Relaxed structures from a DFT study of one W atom on free-standing graphene with a six-atom hole (one ring)

They can include metastable forms and reference structures, such as a clean host or a free molecule. Learned potentials proposed many of the starting structures, and made any amorphous part.

A slab (C66W), relaxed in r2SCAN+rVV10:
67
Lattice="14.7285 0 0 -7.3642 12.7552 0 0 0 14" pbc="T T F"
C 3.672 0.727 0.044
C 6.121 0.727 0.042
C 8.562 0.725 0.038
C 11.013 0.725 0.035
C 12.285 1.337 0.034
C 4.899 1.445 0.043
C 7.34 1.438 0.039
C 9.789 1.435 0.036
C 2.512 1.459 0.043
C -0.044 2.719 0.034
C 2.42 2.829 0.039
C 9.791 2.849 0.034
C 12.257 2.773 0.033
C 4.887 2.859 0.04
C 7.339 2.862 0.037
C -1.231 3.483 0.032
C 1.152 3.489 0.035
C 11.033 3.524 0.032
C 3.657 3.557 0.038
C 6.116 3.576 0.037
C 8.565 3.571 0.034
C -1.249 4.925 0.031
C 1.183 4.931 0.033
C 3.655 4.981 0.035
C 6.113 4.995 0.034
C 8.561 4.991 0.033
C 11.023 4.959 0.031
C -0.032 5.649 0.032
C -2.477 5.657 0.031
C 2.418 5.668 0.033
C 4.881 5.705 0.033
C 7.337 5.71 0.033
C 9.794 5.694 0.032
C -2.484 7.084 0.033
C -0.028 7.08 0.032
C 2.429 7.095 0.032
C 4.887 7.131 0.032
C 7.332 7.14 0.032
C 9.781 7.122 0.032
C -3.711 7.809 0.034
C -1.253 7.794 0.033
C 1.195 7.797 0.033
C 3.657 7.828 0.032
C 6.114 7.863 0.032
C 8.546 7.862 0.033
C -3.71 9.234 0.037
C -1.251 9.214 0.036
C 1.198 9.218 0.034
C 3.665 9.262 0.033
C 6.131 9.302 0.032
C 8.51 9.306 0.035
C -2.48 9.931 0.039
C -0.028 9.926 0.037
C 2.423 9.938 0.034
C -4.947 9.965 0.038
C 4.888 10.01 0.033
C 7.311 10.081 0.034
C -4.855 11.336 0.042
C -2.466 11.345 0.042
C -0.025 11.35 0.039
C 2.423 11.352 0.036
C 4.915 11.443 0.034
C -3.692 12.063 0.044
C -1.244 12.062 0.042
C 1.197 12.063 0.038
C 3.646 12.06 0.035
W 6.643 12.74 0.034

A slab (C66W, net moment 3 μB), relaxed in r2SCAN+rVV10:
67
Lattice="14.7285 0 0 -7.3642 12.7552 0 0 0 14" pbc="T T F"
W 14.18 0.31 6.999
C 3.641 0.705 7.015
C 6.131 0.705 7.027
C 8.599 0.71 7.029
C 11.072 0.726 7.019
C 2.386 1.347 7.001
C 4.889 1.408 7.017
C 7.36 1.415 7.029
C 9.829 1.422 7.028
C 12.335 1.38 7.013
C -0.056 2.684 6.99
C 2.422 2.758 6.988
C 4.894 2.823 7.004
C 7.356 2.835 7.022
C 9.813 2.838 7.026
C 12.271 2.802 7.012
C -1.217 3.498 6.998
C 1.168 3.45 6.982
C 3.654 3.51 6.988
C 6.125 3.541 7.007
C 8.585 3.547 7.022
C 11.047 3.53 7.019
C -1.221 4.926 6.995
C 1.21 4.901 6.976
C 3.673 4.94 6.976
C 6.131 4.963 6.994
C 8.587 4.967 7.013
C 11.049 4.952 7.014
C -2.446 5.649 7.005
C 0.003 5.639 6.983
C 2.445 5.641 6.971
C 4.904 5.672 6.979
C 7.36 5.68 7
C 9.819 5.673 7.013
C -2.443 7.07 7.005
C 0.015 7.066 6.987
C 2.47 7.077 6.971
C 4.922 7.104 6.974
C 7.366 7.106 6.993
C 9.818 7.093 7.009
C -3.67 7.786 7.01
C -1.211 7.78 7
C 1.243 7.785 6.981
C 3.701 7.816 6.972
C 6.152 7.836 6.981
C 8.589 7.818 7.002
C -3.662 9.203 7.015
C -1.205 9.199 7.01
C 1.252 9.208 6.993
C 3.725 9.257 6.98
C 6.186 9.279 6.983
C 8.573 9.25 7.002
C -4.895 9.927 7.013
C -2.435 9.909 7.018
C 0.021 9.913 7.009
C 2.481 9.933 6.993
C 4.959 10.018 6.984
C 7.39 10.017 6.993
C -4.845 11.301 7.018
C -2.437 11.324 7.024
C 0.02 11.335 7.021
C 2.487 11.349 7.009
C 5.011 11.462 6.995
C -3.679 12.03 7.022
C -1.214 12.04 7.027
C 1.248 12.048 7.022
C 3.725 12.06 7.008

A slab (C66W, net moment 4 μB), relaxed in r2SCAN+rVV10:
67
Lattice="14.7285 0 0 -7.3642 12.7552 0 0 0 14" pbc="T T F"
C 3.702 0.703 6.99
C 6.151 0.702 6.996
C 8.592 0.7 7.004
C 11.043 0.701 7.008
C 12.316 1.312 7.008
C 2.542 1.435 6.991
C 4.929 1.421 6.993
C 7.37 1.414 7.001
C 9.819 1.41 7.007
C -0.014 2.695 7.003
C 12.287 2.748 7.009
C 2.451 2.805 6.994
C 4.917 2.834 6.995
C 7.369 2.838 7.002
C 9.821 2.824 7.008
C -1.201 3.459 7.007
C 1.182 3.465 7
C 3.687 3.533 6.996
C 8.595 3.546 7.006
C 11.063 3.499 7.01
C 6.146 3.551 7
C -1.219 4.9 7.007
C 1.213 4.907 7.002
C 11.052 4.934 7.009
C 3.685 4.957 7
C 6.143 4.971 7.003
C 8.591 4.967 7.007
C -2.447 5.632 7.008
C -0.002 5.625 7.005
C 2.447 5.644 7.002
C 4.911 5.68 7.003
C 7.367 5.685 7.006
C 9.824 5.669 7.009
C -2.454 7.06 7.006
C 0.001 7.055 7.005
C 2.459 7.071 7.004
C 4.917 7.107 7.005
C 7.362 7.115 7.007
C 9.81 7.098 7.007
C -3.681 7.785 7.005
C -1.223 7.769 7.004
C 1.225 7.773 7.004
C 3.687 7.804 7.006
C 6.144 7.838 7.007
C 8.576 7.837 7.007
C -3.681 9.209 7.002
C -1.221 9.189 7.002
C 1.228 9.193 7.004
C 3.695 9.237 7.007
C 6.16 9.277 7.007
C 8.539 9.281 7.005
C -4.917 9.94 7
C -2.45 9.907 6.999
C 0.002 9.902 7.002
C 2.453 9.913 7.006
C 4.918 9.985 7.007
C 7.34 10.056 7.006
C -4.825 11.311 6.995
C -2.436 11.321 6.996
C 0.005 11.326 7.001
C 2.453 11.327 7.006
C 4.945 11.418 7.007
C -3.662 12.039 6.992
C -1.214 12.038 6.997
C 1.227 12.039 7.004
C 3.676 12.035 7.007
W 6.674 12.713 7.002
